Relaxed structures from a DFT study of an adatom of S on free-standing monolayer GaS

They can include metastable forms and reference structures, such as a clean host or a free molecule. Learned potentials proposed many of the starting structures, and made any amorphous part.

A slab (Ga72S73, charge -2), relaxed in r2SCAN+rVV10:
145
Lattice="21.4627 0 0 -10.7314 18.5873 0 0 0 21" pbc="T T F"
S 7.162 2.034 7.703
S 10.731 2.034 7.703
S 8.947 5.149 7.658
S 5.352 5.151 7.701
S 12.541 5.151 7.702
S 3.558 8.276 7.703
S 7.148 8.265 7.658
S 10.746 8.265 7.658
S 14.335 8.276 7.703
S 5.343 11.368 7.703
S 8.947 11.377 7.701
S 12.551 11.368 7.703
S 3.589 2.023 7.754
S 14.304 2.023 7.753
S 1.762 5.188 7.753
S 16.131 5.188 7.753
S -3.554 8.218 7.833
S -0.016 8.218 7.833
S -1.785 11.346 7.794
S -5.35 11.364 7.778
S 1.781 11.363 7.778
S -7.176 14.492 7.834
S -3.582 14.46 7.794
S 0.013 14.46 7.794
S 3.606 14.492 7.833
S 7.119 14.468 7.753
S 10.774 14.467 7.754
S -1.785 17.539 7.778
S -5.407 17.556 7.833
S 1.837 17.556 7.834
S -1.785 5.036 8.03
S -9.047 17.615 8.031
S 5.477 17.615 8.03
S -0.011 2.054 8.137
S 17.904 2.055 8.141
S 8.948 17.57 8.139
Ga 7.158 6.193 8.733
Ga 10.735 6.194 8.733
Ga 8.947 9.292 8.733
Ga 5.377 3.078 8.787
Ga 8.947 3.087 8.756
Ga 12.516 3.078 8.787
Ga 3.57 6.209 8.786
Ga 14.324 6.209 8.787
Ga -5.357 9.283 8.841
Ga 1.787 9.283 8.841
Ga 5.362 9.296 8.755
Ga 12.531 9.296 8.756
Ga -7.155 12.398 8.841
Ga 3.586 12.398 8.841
Ga 7.139 12.392 8.786
Ga 10.754 12.391 8.786
Ga -3.583 18.585 8.842
Ga 0.014 18.585 8.842
Ga 1.884 3.149 8.884
Ga 16.007 3.15 8.884
Ga -1.785 9.282 8.894
Ga -3.569 12.392 8.863
Ga 0 12.392 8.863
Ga 8.947 15.38 8.884
Ga -5.37 15.492 8.894
Ga -1.785 15.483 8.863
Ga 1.801 15.492 8.894
Ga 3.546 0.018 8.964
Ga 14.347 0.019 8.964
Ga 0.004 6.153 8.963
Ga 17.889 6.153 8.964
Ga 5.404 15.507 8.964
Ga 12.488 15.507 8.964
Ga 17.946 0.03 9.356
Ga 21.41 0.031 9.357
Ga 19.68 3.03 9.356
Ga 5.455 3.093 11.22
Ga 8.947 3.098 11.19
Ga 12.438 3.092 11.22
Ga 7.173 6.202 11.166
Ga 10.72 6.203 11.166
Ga 3.621 6.269 11.219
Ga 14.273 6.269 11.22
Ga 5.372 9.29 11.19
Ga 8.947 9.274 11.166
Ga 12.522 9.29 11.19
Ga 7.113 12.317 11.22
Ga 10.781 12.316 11.22
Ga 7.157 0.002 11.28
Ga 10.736 0.002 11.28
Ga 2.112 3.28 11.272
Ga 15.78 3.282 11.272
Ga -1.785 9.286 11.327
Ga 1.795 9.288 11.28
Ga 16.097 9.289 11.28
Ga -3.569 12.392 11.3
Ga -0.001 12.392 11.299
Ga 3.585 12.388 11.28
Ga 14.308 12.388 11.28
Ga 8.947 15.117 11.272
Ga -5.367 15.49 11.327
Ga -1.785 15.482 11.3
Ga 1.798 15.49 11.327
Ga 3.545 0.034 11.408
Ga 14.348 0.035 11.408
Ga 0.017 6.144 11.408
Ga 17.875 6.144 11.408
Ga 5.419 15.5 11.408
Ga 12.473 15.5 11.409
Ga 18.065 0.097 11.852
Ga 21.291 0.101 11.854
Ga 19.677 2.893 11.852
S 8.947 5.172 12.248
S 7.168 8.253 12.248
S 10.725 8.253 12.248
S 7.221 2.081 12.321
S 10.673 2.081 12.321
S 5.416 5.188 12.255
S 12.477 5.188 12.255
S 3.627 8.304 12.32
S 14.266 8.304 12.321
S 5.353 11.294 12.32
S 8.947 11.302 12.255
S 12.54 11.293 12.321
S 3.783 2.116 12.416
S 14.11 2.116 12.417
S 0.521 2.364 12.434
S 17.372 2.36 12.429
S 1.939 5.31 12.416
S 15.954 5.31 12.417
S -3.589 8.281 12.388
S 0.019 8.281 12.388
S -5.362 11.357 12.351
S -1.785 11.366 12.381
S 1.793 11.356 12.35
S 7.102 14.253 12.416
S 10.791 14.252 12.417
S -7.139 14.43 12.388
S 3.569 14.43 12.388
S -3.566 14.45 12.382
S -0.004 14.45 12.381
S 8.948 16.954 12.432
S -5.335 17.555 12.389
S -1.785 17.553 12.351
S 1.765 17.555 12.388
S -1.786 5.198 12.542
S -8.908 17.535 12.543
S 5.337 17.534 12.542
S 19.677 1.03 13.342

A slab (Ga72S73, charge -2), relaxed in HSE06:
145
Lattice="21.5908 0 0 -10.7954 18.6982 0 0 0 21" pbc="T T F"
S 7.207 2.07 7.469
S 10.809 2.076 7.452
S 14.405 2.072 7.456
S 17.998 2.054 7.461
S -1.773 5.204 7.495
S 5.386 5.194 7.477
S 9 5.194 7.459
S 12.612 5.195 7.453
S 16.223 5.195 7.477
S -3.598 8.32 7.491
S -0.005 8.311 7.507
S 3.583 8.297 7.483
S 7.197 8.31 7.455
S 10.805 8.314 7.454
S 14.403 8.316 7.465
S -1.812 11.442 7.479
S 1.788 11.427 7.476
S 5.386 11.42 7.451
S 9.004 11.434 7.466
S 12.599 11.441 7.483
S -5.41 11.451 7.483
S -0.014 14.549 7.474
S 3.593 14.542 7.471
S 7.191 14.543 7.461
S -7.225 14.588 7.535
S -3.623 14.565 7.498
S 10.811 14.563 7.51
S 5.402 17.65 7.478
S -5.436 17.682 7.545
S -1.818 17.665 7.489
S 1.793 17.657 7.461
S 3.577 2.091 7.632
S 1.773 5.147 7.615
S 0.007 2.09 7.736
S -9.071 17.736 7.736
S 9.048 17.694 7.68
Ga 10.793 0.005 8.529
Ga 14.398 0 8.529
Ga 9.005 3.109 8.524
Ga 12.616 3.11 8.518
Ga 16.234 3.096 8.534
Ga 7.184 6.224 8.528
Ga 10.807 6.228 8.515
Ga 14.423 6.225 8.526
Ga 5.387 9.337 8.523
Ga 8.997 9.346 8.518
Ga -5.393 9.361 8.542
Ga 12.604 9.351 8.529
Ga -0.009 12.47 8.541
Ga 3.593 12.462 8.529
Ga 7.186 12.461 8.517
Ga 1.792 15.586 8.532
Ga 5.398 15.584 8.543
Ga 7.178 0.015 8.577
Ga 17.968 0.029 8.599
Ga 5.42 3.121 8.584
Ga -3.551 6.217 8.562
Ga -0.017 6.226 8.626
Ga 3.579 6.211 8.579
Ga 1.792 9.343 8.556
Ga -1.8 9.357 8.555
Ga -7.204 12.495 8.562
Ga -3.608 12.482 8.55
Ga 10.797 12.482 8.551
Ga -5.414 15.611 8.597
Ga -1.811 15.591 8.551
Ga 8.988 15.558 8.576
Ga 3.596 0.037 8.715
Ga 12.572 15.616 8.654
Ga 19.716 3.151 8.758
Ga -0.041 0.117 8.915
Ga 1.808 3.108 8.926
Ga 7.197 0.016 11.045
Ga 10.801 0.006 10.991
Ga 14.388 0.001 10.992
Ga 5.452 3.104 11.032
Ga 9.037 3.108 10.983
Ga 12.639 3.109 10.977
Ga 16.288 3.083 10.993
Ga -3.55 6.212 11.027
Ga 3.593 6.224 11.033
Ga 7.192 6.224 10.988
Ga 10.813 6.226 10.975
Ga 14.428 6.218 10.985
Ga 5.389 9.336 10.982
Ga 8.999 9.337 10.977
Ga 12.606 9.342 10.989
Ga -5.393 9.36 11
Ga -1.812 9.378 11.015
Ga 1.799 9.359 11.017
Ga 7.165 12.422 10.977
Ga -7.198 12.482 11.022
Ga -3.606 12.484 11.011
Ga -0.007 12.475 11.003
Ga 3.592 12.462 10.989
Ga 10.797 12.462 11.013
Ga 8.933 15.453 11.013
Ga -1.803 15.59 11.011
Ga 1.791 15.586 10.993
Ga 5.387 15.575 11.007
Ga 17.948 0.019 11.056
Ga -0.025 6.292 11.098
Ga -9.009 15.604 11.109
Ga -5.401 15.607 11.058
Ga 3.618 0.084 11.171
Ga -1.368 3.094 11.233
Ga 1.279 3.184 11.431
Ga 10.661 18.647 11.447
S 10.843 2.083 12.049
S 14.42 2.076 12.043
S 9.019 5.198 12.036
S 12.612 5.192 12.039
S 7.206 8.313 12.043
S 10.802 8.303 12.044
S 8.984 11.406 12.045
S 3.775 2.12 12.143
S 7.296 2.09 12.092
S 18.031 2.08 12.085
S 5.429 5.213 12.082
S 16.206 5.182 12.052
S -3.612 8.34 12.068
S 3.613 8.34 12.072
S 14.399 8.304 12.053
S -0.016 8.407 12.108
S -5.401 11.436 12.075
S 1.797 11.45 12.066
S 5.379 11.403 12.054
S 12.596 11.41 12.068
S -1.809 11.461 12.077
S 7.127 14.446 12.083
S -7.188 14.529 12.123
S -3.589 14.546 12.089
S 3.579 14.534 12.056
S 10.768 14.5 12.122
S 0 14.55 12.067
S 8.781 17.426 12.131
S -5.349 17.645 12.148
S 5.338 17.635 12.084
S -1.776 17.662 12.072
S 1.79 17.658 12.057
S -1.808 5.282 12.184
S 1.802 5.379 12.183
S -8.954 17.625 12.23
S -0.65 1.304 13.238
S 1.154 2.173 13.549

A slab (Ga72S73, charge -2), relaxed in HSE06:
145
Lattice="21.5908 0 0 -10.7954 18.6982 0 0 0 21" pbc="T T F"
S 18.01 2.143 6.877
S 5.351 17.612 6.877
S 3.578 2.073 7.025
S 7.183 2.078 7.004
S 10.788 2.078 6.981
S 14.401 2.074 6.973
S -1.79 5.2 7.01
S 1.791 5.178 7.027
S 5.389 5.193 7.012
S 8.988 5.199 6.995
S 12.591 5.2 6.981
S 16.188 5.214 6.982
S -3.599 8.32 6.995
S 0.002 8.311 7.009
S 3.597 8.311 7.017
S 7.193 8.319 7.012
S 10.789 8.323 7.003
S 14.388 8.326 6.991
S -5.406 11.437 7.008
S -1.803 11.429 7.004
S 1.8 11.425 7.009
S 5.408 11.442 7.027
S 8.99 11.447 7.025
S 12.586 11.447 7.013
S -3.611 14.546 7.008
S -0.009 14.539 6.995
S 3.598 14.533 7.009
S -7.219 14.556 7.042
S -5.419 17.657 7.013
S -1.815 17.658 6.992
S 1.78 17.654 6.982
S -0.014 2.024 7.106
S 7.237 14.582 7.106
S 10.773 14.584 7.104
S -9.042 17.659 7.103
S 8.958 17.682 7.109
Ga 12.611 3.107 8.037
Ga 16.241 3.097 8.023
Ga 3.64 18.667 8.023
Ga 17.845 0.085 8.13
Ga 1.772 3.092 8.119
Ga 5.376 3.107 8.078
Ga 8.994 3.113 8.055
Ga 19.754 3.097 8.084
Ga -3.598 6.23 8.058
Ga -0.007 6.227 8.084
Ga 3.585 6.226 8.082
Ga 7.19 6.237 8.069
Ga 10.797 6.237 8.055
Ga 14.397 6.238 8.051
Ga -1.802 9.349 8.068
Ga -5.401 9.354 8.062
Ga 1.795 9.352 8.078
Ga 5.397 9.364 8.082
Ga 8.993 9.373 8.078
Ga 12.592 9.369 8.066
Ga -3.605 12.469 8.071
Ga -0.001 12.468 8.068
Ga 3.6 12.475 8.084
Ga 7.204 12.501 8.119
Ga 10.788 12.495 8.107
Ga 14.383 12.479 8.09
Ga -5.415 15.585 8.091
Ga -1.805 15.582 8.063
Ga 1.802 15.584 8.058
Ga 5.396 15.624 8.084
Ga -7.226 18.69 8.107
Ga -3.616 18.691 8.067
Ga -0.003 18.693 8.051
Ga 12.578 15.592 8.178
Ga 9.001 15.673 8.282
Ga 10.72 18.648 8.282
Ga 5.379 3.106 10.539
Ga 9.001 3.111 10.515
Ga 12.62 3.102 10.495
Ga 16.264 3.055 10.487
Ga -0.009 6.223 10.544
Ga 3.584 6.227 10.543
Ga 7.193 6.235 10.529
Ga 10.803 6.231 10.515
Ga 14.408 6.224 10.509
Ga 17.988 6.222 10.52
Ga -5.397 9.347 10.524
Ga -1.802 9.346 10.53
Ga 1.794 9.352 10.539
Ga 5.395 9.364 10.542
Ga 8.996 9.371 10.539
Ga 12.6 9.359 10.526
Ga -3.599 12.466 10.533
Ga 0.002 12.47 10.53
Ga 3.602 12.479 10.544
Ga -1.796 15.583 10.524
Ga 1.807 15.591 10.52
Ga -3.604 18.689 10.526
Ga 0.015 18.691 10.51
Ga 3.688 18.668 10.487
Ga 1.767 3.084 10.576
Ga 19.757 3.082 10.556
Ga -7.201 12.472 10.553
Ga 7.209 12.51 10.576
Ga 10.791 12.505 10.56
Ga -5.405 15.582 10.553
Ga 5.412 15.629 10.556
Ga 12.576 15.593 10.646
Ga 7.506 18.522 10.592
Ga -7.233 18.682 10.56
Ga 8.994 15.824 10.795
Ga 10.583 18.579 10.794
S 14.415 2.066 11.533
S -0.026 2.101 11.648
S 3.602 2.078 11.622
S 7.203 2.078 11.584
S 10.807 2.078 11.567
S 17.991 2.053 11.604
S -1.811 5.204 11.593
S 1.795 5.199 11.613
S 5.399 5.195 11.596
S 9 5.192 11.58
S 12.6 5.184 11.567
S 16.19 5.18 11.559
S -3.601 8.309 11.587
S -0.004 8.315 11.6
S 3.595 8.312 11.601
S 7.197 8.309 11.596
S 10.799 8.305 11.583
S 14.396 8.302 11.582
S -5.389 11.417 11.596
S -1.798 11.426 11.592
S 1.793 11.429 11.6
S 5.391 11.428 11.613
S 8.998 11.423 11.622
S 12.601 11.411 11.605
S -7.163 14.523 11.639
S -3.585 14.541 11.596
S 0 14.546 11.587
S 3.585 14.549 11.593
S 7.164 14.553 11.648
S -5.381 17.662 11.605
S -1.791 17.662 11.582
S 1.81 17.67 11.559
S 5.42 17.673 11.604
S 10.823 14.492 11.683
S -8.939 17.661 11.684
S 9.335 17.463 12.493
S 10.321 16.891 14.123

A slab (Ga72S73), relaxed in r2SCAN+rVV10:
145
Lattice="21.4627 0 0 -10.7314 18.5873 0 0 0 21" pbc="T T F"
S -8.781 17.485 7.817
S 8.777 17.484 7.815
S -0.001 2.194 7.972
S 7.154 2.07 8.197
S 10.73 2.069 8.211
S 14.305 2.07 8.197
S -1.794 5.154 8.234
S 1.791 5.154 8.235
S 5.368 5.163 8.201
S 8.943 5.17 8.208
S 12.516 5.17 8.208
S 16.092 5.163 8.201
S -3.578 8.259 8.205
S -0.002 8.259 8.199
S 3.575 8.259 8.205
S 7.155 8.27 8.211
S 10.73 8.273 8.21
S 14.304 8.27 8.211
S -5.367 11.361 8.211
S -1.79 11.355 8.209
S 1.786 11.355 8.209
S 5.364 11.361 8.211
S 8.944 11.378 8.199
S 12.514 11.378 8.199
S -7.144 14.454 8.203
S -3.568 14.454 8.197
S -0.002 14.457 8.209
S 3.564 14.454 8.197
S 7.139 14.453 8.202
S -1.79 17.556 8.204
S 1.787 17.556 8.204
S 3.571 2.054 8.254
S 17.89 2.053 8.254
S 10.729 14.521 8.311
S -5.368 17.559 8.252
S 5.365 17.558 8.252
Ga 10.73 18.557 8.408
Ga 7.163 0.011 9.286
Ga 10.73 -0.002 9.281
Ga 14.297 0.01 9.285
Ga -1.756 3.066 9.273
Ga 1.753 3.066 9.273
Ga 5.381 3.104 9.284
Ga 8.94 3.103 9.28
Ga 12.52 3.103 9.28
Ga 16.079 3.104 9.284
Ga -0.002 6.205 9.284
Ga 3.588 6.199 9.284
Ga 7.155 6.202 9.28
Ga 10.73 6.207 9.282
Ga 14.305 6.202 9.28
Ga 17.871 6.199 9.283
Ga -5.365 9.298 9.281
Ga -1.789 9.29 9.28
Ga 1.786 9.29 9.28
Ga 5.362 9.298 9.282
Ga 8.943 9.315 9.28
Ga 12.516 9.315 9.28
Ga -7.159 12.402 9.282
Ga -3.577 12.394 9.281
Ga -0.002 12.391 9.281
Ga 3.573 12.394 9.281
Ga 7.155 12.402 9.282
Ga 10.73 12.402 9.288
Ga -5.358 15.47 9.283
Ga -1.791 15.49 9.281
Ga 1.787 15.49 9.281
Ga 5.354 15.469 9.283
Ga -8.904 15.606 9.268
Ga 8.899 15.605 9.267
Ga -7.243 18.535 9.259
Ga 7.241 18.534 9.259
S 10.72 17.918 10.5
Ga 7.163 0.011 11.714
Ga 10.73 -0.002 11.719
Ga 14.297 0.011 11.714
Ga -1.756 3.066 11.726
Ga 1.753 3.066 11.727
Ga 5.381 3.104 11.715
Ga 8.94 3.103 11.719
Ga 12.52 3.103 11.719
Ga 16.079 3.104 11.715
Ga -0.002 6.205 11.715
Ga 3.588 6.199 11.716
Ga 7.155 6.202 11.719
Ga 10.73 6.207 11.718
Ga 14.305 6.202 11.719
Ga 17.871 6.199 11.716
Ga -5.365 9.298 11.718
Ga -1.789 9.291 11.719
Ga 1.786 9.29 11.719
Ga 5.362 9.298 11.718
Ga 8.943 9.315 11.72
Ga 12.516 9.315 11.72
Ga -7.159 12.402 11.718
Ga -3.577 12.394 11.719
Ga -0.002 12.391 11.718
Ga 3.573 12.394 11.719
Ga 7.155 12.402 11.718
Ga 10.73 12.402 11.713
Ga -5.358 15.47 11.717
Ga -1.791 15.49 11.719
Ga 1.787 15.49 11.719
Ga 5.354 15.469 11.717
Ga -8.904 15.606 11.732
Ga 8.899 15.605 11.733
Ga -7.243 18.535 11.741
Ga 7.241 18.534 11.741
Ga 10.73 18.557 12.592
S 3.571 2.054 12.746
S 17.89 2.053 12.745
S 10.729 14.521 12.689
S -5.368 17.559 12.748
S 5.365 17.558 12.748
S 7.154 2.07 12.803
S 10.73 2.069 12.788
S 14.305 2.07 12.803
S -1.794 5.154 12.765
S 1.791 5.154 12.765
S 5.368 5.163 12.799
S 8.943 5.17 12.792
S 12.516 5.17 12.792
S 16.092 5.163 12.798
S -3.578 8.259 12.795
S -0.002 8.259 12.8
S 3.575 8.259 12.795
S 7.155 8.269 12.789
S 10.73 8.273 12.79
S 14.304 8.269 12.789
S -5.367 11.361 12.789
S -1.79 11.355 12.791
S 1.786 11.355 12.791
S 5.364 11.361 12.789
S 8.944 11.378 12.801
S 12.515 11.377 12.801
S -7.144 14.454 12.797
S -3.568 14.454 12.802
S -0.002 14.457 12.791
S 3.564 14.454 12.803
S 7.139 14.453 12.799
S -1.79 17.556 12.795
S 1.787 17.556 12.795
S -0.001 2.194 13.027
S -8.781 17.485 13.183
S 8.777 17.484 13.185

A slab (Ga72S73), relaxed in HSE06:
145
Lattice="21.5908 0 0 -10.7954 18.6982 0 0 0 21" pbc="T T F"
S -8.835 17.587 7.816
S 8.833 17.59 7.822
S -0.001 2.193 7.988
S 3.594 2.062 8.249
S 7.198 2.079 8.194
S 10.795 2.079 8.207
S 14.39 2.08 8.193
S 17.994 2.065 8.245
S -1.803 5.184 8.226
S 1.803 5.182 8.226
S 5.401 5.191 8.198
S 8.998 5.198 8.204
S 12.592 5.198 8.204
S 16.189 5.193 8.197
S -3.598 8.306 8.201
S 0 8.305 8.196
S 3.598 8.306 8.201
S 7.2 8.316 8.206
S 10.795 8.32 8.205
S 14.391 8.316 8.206
S -5.396 11.426 8.206
S -1.797 11.42 8.204
S 1.799 11.42 8.204
S 5.397 11.427 8.206
S 9 11.443 8.196
S 12.592 11.443 8.196
S -7.182 14.537 8.194
S -3.587 14.537 8.194
S 0.001 14.54 8.204
S 3.589 14.538 8.194
S 7.185 14.539 8.197
S -5.399 17.66 8.244
S -1.799 17.658 8.2
S 1.799 17.658 8.2
S 5.398 17.661 8.245
S 10.796 14.605 8.303
Ga 10.794 18.657 8.416
Ga -7.282 18.641 9.246
Ga 7.277 18.647 9.245
Ga 7.205 0.006 9.272
Ga 14.383 0.007 9.273
Ga -1.774 3.088 9.26
Ga 1.772 3.086 9.262
Ga 5.414 3.119 9.272
Ga 8.994 3.119 9.268
Ga 12.594 3.12 9.268
Ga 16.174 3.121 9.271
Ga 0 6.238 9.271
Ga 3.61 6.233 9.27
Ga 7.199 6.237 9.268
Ga 10.795 6.242 9.269
Ga 14.391 6.238 9.268
Ga 17.98 6.234 9.27
Ga -1.798 9.344 9.268
Ga 1.799 9.344 9.268
Ga -5.396 9.351 9.269
Ga 5.396 9.351 9.269
Ga 8.998 9.367 9.267
Ga 12.593 9.368 9.267
Ga -7.197 12.475 9.269
Ga -3.596 12.465 9.268
Ga 0.001 12.462 9.268
Ga 3.597 12.466 9.268
Ga 7.199 12.475 9.269
Ga 10.796 12.476 9.274
Ga -5.389 15.559 9.27
Ga -1.799 15.579 9.268
Ga 1.8 15.58 9.268
Ga 5.39 15.561 9.271
Ga -8.953 15.691 9.256
Ga 8.957 15.694 9.257
Ga -0.001 18.694 9.268
S 10.824 17.971 10.5
Ga 7.205 0.006 11.726
Ga 14.384 0.007 11.727
Ga -1.774 3.088 11.736
Ga 1.773 3.087 11.738
Ga 5.414 3.119 11.727
Ga 8.995 3.119 11.731
Ga 12.595 3.119 11.731
Ga 16.175 3.121 11.726
Ga 0 6.238 11.727
Ga 3.61 6.233 11.728
Ga 7.199 6.237 11.731
Ga 10.795 6.242 11.73
Ga 14.391 6.238 11.731
Ga 17.981 6.234 11.728
Ga -1.798 9.344 11.731
Ga 1.799 9.344 11.731
Ga -5.396 9.351 11.73
Ga 5.396 9.351 11.73
Ga 8.999 9.367 11.731
Ga 12.592 9.368 11.731
Ga -7.197 12.475 11.73
Ga -3.595 12.465 11.731
Ga 0.001 12.462 11.73
Ga 3.597 12.465 11.731
Ga 7.199 12.475 11.73
Ga 10.796 12.475 11.724
Ga -5.39 15.56 11.729
Ga -1.799 15.58 11.73
Ga 1.8 15.58 11.731
Ga 5.39 15.561 11.729
Ga -8.952 15.692 11.744
Ga 8.959 15.694 11.743
Ga 0 18.694 11.731
Ga -7.282 18.642 11.753
Ga 7.278 18.645 11.751
Ga 10.795 18.657 12.583
S 10.797 14.604 12.696
S 3.594 2.062 12.751
S 7.199 2.078 12.805
S 10.795 2.079 12.792
S 14.391 2.08 12.805
S 17.995 2.064 12.751
S -1.803 5.183 12.772
S 1.803 5.182 12.772
S 5.401 5.191 12.801
S 8.998 5.198 12.795
S 12.593 5.198 12.795
S 16.189 5.192 12.801
S -3.598 8.306 12.798
S 0 8.305 12.802
S 3.598 8.306 12.798
S 7.2 8.316 12.792
S 10.796 8.32 12.794
S 14.391 8.317 12.792
S -5.396 11.426 12.793
S -1.797 11.42 12.795
S 1.799 11.42 12.795
S 5.398 11.427 12.793
S 9 11.443 12.803
S 12.592 11.443 12.803
S -7.182 14.537 12.806
S -3.587 14.537 12.804
S 0.001 14.54 12.794
S 3.589 14.538 12.805
S 7.186 14.539 12.801
S -5.399 17.66 12.754
S -1.799 17.658 12.798
S 1.799 17.658 12.798
S 5.399 17.662 12.754
S -0.002 2.193 13.009
S -8.835 17.588 13.184
S 8.833 17.591 13.177

A slab (Ga72S73, charge +2), relaxed in HSE06:
145
Lattice="21.5908 0 0 -10.7954 18.6982 0 0 0 21" pbc="T T F"
S 7.107 14.444 6.974
S 5.267 17.632 6.974
S 8.869 17.587 6.955
S 17.99 2.166 7.114
S 3.539 14.509 7.132
S 10.869 14.497 7.116
S 10.767 2.084 7.23
S 14.368 2.094 7.185
S 12.582 5.201 7.224
S 16.18 5.218 7.241
S 7.188 8.283 7.232
S 10.795 8.297 7.224
S 14.393 8.311 7.231
S -1.812 11.419 7.242
S 1.771 11.401 7.217
S 5.367 11.375 7.177
S 8.997 11.396 7.185
S 12.608 11.404 7.24
S -0.036 14.532 7.217
S 1.739 17.659 7.176
S 7.164 2.082 7.302
S -1.796 5.178 7.333
S 5.384 5.164 7.302
S 8.983 5.187 7.251
S -3.6 8.315 7.251
S -0.007 8.286 7.303
S 3.581 8.269 7.276
S -5.395 11.423 7.25
S -3.622 14.548 7.305
S -7.21 14.553 7.337
S -1.843 17.666 7.276
S 3.563 2.059 7.358
S 1.781 5.112 7.397
S -5.478 17.686 7.404
S -0.04 1.971 7.523
S -9.11 17.679 7.525
Ga 17.838 0.004 7.946
Ga 8.921 15.449 7.947
Ga 5.367 15.565 8.094
Ga 16.168 3.121 8.24
Ga 3.583 12.449 8.241
Ga 7.167 12.438 8.194
Ga 10.785 12.44 8.241
Ga 1.778 15.578 8.241
Ga 3.56 18.686 8.193
Ga 10.781 0.012 8.296
Ga 8.994 3.125 8.332
Ga 12.573 3.126 8.281
Ga 7.202 6.227 8.332
Ga 10.788 6.229 8.306
Ga 14.367 6.242 8.302
Ga 17.962 6.253 8.32
Ga 5.399 9.33 8.296
Ga 8.993 9.326 8.282
Ga 12.588 9.322 8.303
Ga 16.18 9.342 8.315
Ga -1.815 9.358 8.329
Ga 1.801 9.352 8.323
Ga -3.599 12.445 8.329
Ga 14.396 12.426 8.32
Ga -0.009 12.46 8.299
Ga -1.794 15.582 8.323
Ga 10.484 18.522 8.256
Ga 7.193 0.022 8.37
Ga 5.39 3.114 8.4
Ga 19.715 3.111 8.38
Ga -0.005 6.231 8.381
Ga 3.611 6.217 8.37
Ga 12.549 15.518 8.379
Ga -5.401 15.577 8.38
Ga 3.558 0.048 8.504
Ga 1.819 3.062 8.505
Ga 17.925 0.103 10.379
Ga 9.05 15.475 10.38
S 9.534 17.972 10.406
Ga 5.436 15.604 10.563
Ga 12.6 3.12 10.743
Ga 16.19 3.109 10.718
Ga 9.002 9.353 10.744
Ga 3.622 12.49 10.702
Ga 7.216 12.517 10.664
Ga 10.786 12.466 10.718
Ga 1.832 15.591 10.702
Ga 3.652 18.69 10.663
Ga 7.257 0.024 10.835
Ga 10.847 0.013 10.758
Ga 9.025 3.131 10.796
Ga 19.788 3.109 10.849
Ga 10.801 6.237 10.771
Ga 14.376 6.235 10.765
Ga 3.645 6.271 10.835
Ga 7.223 6.251 10.796
Ga 17.97 6.257 10.785
Ga 12.587 9.333 10.766
Ga 16.184 9.343 10.779
Ga -1.806 9.37 10.793
Ga 1.823 9.385 10.787
Ga 5.433 9.387 10.759
Ga -3.584 12.447 10.793
Ga 14.403 12.431 10.785
Ga 0.018 12.476 10.762
Ga -1.755 15.585 10.787
Ga 12.584 15.583 10.849
Ga 5.43 3.137 10.867
Ga 0.01 6.253 10.85
Ga -5.375 15.58 10.851
Ga 3.629 0.059 10.963
Ga 1.862 3.116 10.962
S 7.278 14.672 11.644
S 5.549 17.666 11.643
S 3.679 14.59 11.715
S 14.418 2.048 11.764
S 17.996 1.964 11.752
S 10.83 2.077 11.839
S -1.825 5.21 11.847
S 12.599 5.185 11.832
S 16.189 5.165 11.807
S 0.011 8.347 11.848
S 7.213 8.341 11.838
S 10.789 8.32 11.833
S 14.388 8.307 11.844
S 3.632 8.365 11.847
S 12.567 11.437 11.809
S 1.838 11.47 11.819
S 5.44 11.496 11.773
S 8.982 11.462 11.766
S -7.196 14.513 11.843
S -3.561 14.534 11.846
S 0.057 14.555 11.82
S 10.698 14.603 11.751
S -1.734 17.662 11.846
S 1.88 17.662 11.774
S 7.241 2.094 11.897
S 1.832 5.246 11.895
S 5.433 5.225 11.897
S 9.016 5.206 11.859
S -3.605 8.32 11.854
S -5.392 11.416 11.855
S -1.775 11.441 11.859
S -5.336 17.663 11.889
S 3.66 2.115 12.032
S 0.006 2.258 12.073
S -8.84 17.577 12.067
Ga 10.726 18.661 12.33
S 9.621 17.993 14.045
